Relaxed point defects in BiOS (Cmce)

Each is one defect in a periodic cell, named by the atoms that it adds and removes. Nearby atoms may have rearranged, and its site needn't be the most stable one. Unless it was free, the lattice is the bulk crystal's, which may come from another functional.

S in place of one Bi atom (Bi23O24S25, charge -3), loosely relaxed in r2SCAN:
72
Lattice="0 0 11.6001 -6.5088 -8.7416 5.8 6.5088 -8.7416 5.8" pbc="T T T"
S -0.166 -2.191 2.15
S 0.026 -3.607 3.616
O -3.23 -4.498 4.331
O 3.232 -4.421 4.365
S 0.207 -6.496 4.965
S -0.055 -0.747 5.096
S -2.847 -7.71 5.469
Bi -2.05 -2.982 5.719
Bi 1.965 -8.743 5.821
Bi 2.12 -2.909 5.795
S 0.107 -5.106 6.47
O 3.246 -7.178 7.232
O -3.168 -4.297 7.236
O 3.207 -10.121 7.25
O -3.429 -10.289 7.433
O -3.744 -6.913 7.766
S 0.109 -7.958 7.964
S 0.01 -2.2 7.996
Bi -2.073 -11.56 8.644
Bi 2.035 -11.709 8.676
Bi 4.4 -8.761 8.696
Bi -4.507 -8.73 8.733
Bi 2.043 -5.887 8.726
Bi -2.125 -5.808 8.704
S 0.063 -9.458 9.371
S -0.035 -3.648 9.446
O 3.197 -7.364 10.139
O 3.351 -4.523 10.13
O -3.156 -10.269 10.242
O 3.259 -10.308 10.155
O -3.208 -4.546 10.192
O -3.274 -7.462 10.256
S -0.047 -12.318 10.824
S 0.043 -6.555 10.871
S -0.065 -0.734 10.929
Bi -2.063 -14.54 11.612
Bi 2.083 -8.766 11.618
Bi -2.057 -8.734 11.609
Bi -2.089 -2.908 11.575
Bi 2.017 -14.516 11.742
Bi 2.079 -2.85 11.702
S 0.014 -5.114 12.331
S -0.076 -16.768 12.381
S 0.049 -10.976 12.37
O -3.093 -7.109 12.936
O -3.206 -12.98 13.032
O -3.288 -10.05 13
O 3.312 -7.296 13.01
O 3.254 -10.154 13.075
S 0.198 -8.016 13.793
S -0.13 -13.851 13.872
Bi -1.948 -5.812 14.405
Bi 2.038 -11.567 14.456
Bi -4.414 -8.942 14.546
Bi 4.462 -8.734 14.493
Bi -2.067 -11.745 14.594
Bi 2.108 -5.863 14.559
S 0.151 -9.518 15.188
S -0.098 -15.347 15.272
O -2.65 -7.753 15.406
O -3.536 -10.551 15.751
O 3.252 -10.293 15.918
O 3.283 -7.337 15.925
S 0.015 -12.327 16.683
Bi -2.044 -14.551 17.418
Bi 2.116 -14.618 17.419
S 0.054 -16.813 18.179
S 0.036 -10.927 18.187
O -3.137 -13.061 18.782
O 3.235 -13.039 18.805
S 0.048 -13.864 19.607
S 0.039 -15.323 21.056

S in place of one Bi atom (Bi23O24S25, charge -5), loosely relaxed in r2SCAN:
72
Lattice="0 0 11.6001 -6.5088 -8.7416 5.8 6.5088 -8.7416 5.8" pbc="T T T"
S -0.21 -2.162 2.255
S 0.105 -3.584 3.695
O 3.204 -4.364 4.399
O -3.195 -4.297 4.395
S 0.083 -6.515 5.031
S -0.009 -0.663 5.09
Bi 1.997 -8.659 5.836
Bi -2.034 -2.898 5.793
S 0.054 -5.12 6.543
O -3.16 -4.298 7.215
O 3.222 -10.055 7.319
O 3.258 -7.099 7.271
O -3.539 -7.065 7.415
O -3.544 -10.417 7.674
S -0.293 -2.14 7.971
S 0.178 -7.89 8.055
Bi -4.491 -8.662 8.639
Bi -2.117 -5.835 8.642
Bi -2.123 -11.614 8.741
Bi 2.054 -11.585 8.655
Bi 4.438 -8.743 8.75
Bi 2.112 -5.808 8.77
S -0.358 -3.644 9.345
S 0.109 -9.446 9.388
O 3.279 -10.13 10.187
O -3.25 -7.45 10.182
O 3.223 -7.283 10.156
O -3.204 -4.581 10.242
O -3.06 -10.311 10.376
S 0.081 -6.42 10.835
S 0.035 -12.334 10.88
S 0.01 -0.804 10.876
Bi 2.087 -14.553 11.548
Bi -2.068 -14.492 11.621
Bi -1.995 -8.673 11.61
Bi 2.067 -8.693 11.592
Bi -2.078 -2.971 11.557
Bi -4.327 -11.546 11.705
S 0.009 -16.816 12.31
S 0.053 -5.028 12.342
S 0.111 -10.933 12.372
O -3.024 -7.109 12.93
O -3.101 -12.963 12.977
O 3.2 -10.101 13.045
O -3.125 -9.968 13.017
O 3.271 -7.239 13.022
S -0.03 -13.826 13.8
S 0.124 -7.93 13.802
Bi 2.057 -11.584 14.454
Bi 4.415 -8.73 14.501
Bi -2.118 -5.781 14.546
Bi 2.054 -5.787 14.535
Bi -2.134 -11.616 14.616
Bi -4.303 -9.007 14.745
O -4.249 -11.258 14.955
S 0.379 -9.454 15.137
S 0.006 -15.301 15.224
O -3.455 -6.958 15.745
O -3.032 -13.254 16.029
O 3.288 -10.309 15.962
O 3.222 -7.289 15.98
S -2.536 -9.673 16.608
S 0.148 -12.328 16.703
Bi -4.253 -11.552 17.286
Bi 2.123 -14.628 17.444
Bi -1.969 -14.555 17.509
S 0.008 -16.798 18.239
S 0.132 -10.942 18.218
O -3.111 -13.125 18.857
O 3.182 -13.044 18.853
S 0.097 -13.852 19.635
S -0.118 -15.306 21.067
